Relaxed structures: bilayer LaI2

The layers stand free in vacuum.

One layer alone (2 I and 1 La atoms), relaxed in r2SCAN+rVV10:
3
Lattice="3.9322 0 0 0 3.9322 0 0 0 25.92" pbc="T T F"
I 0 0 14.569
La 1.966 1.966 16.471
I 0 0 18.375
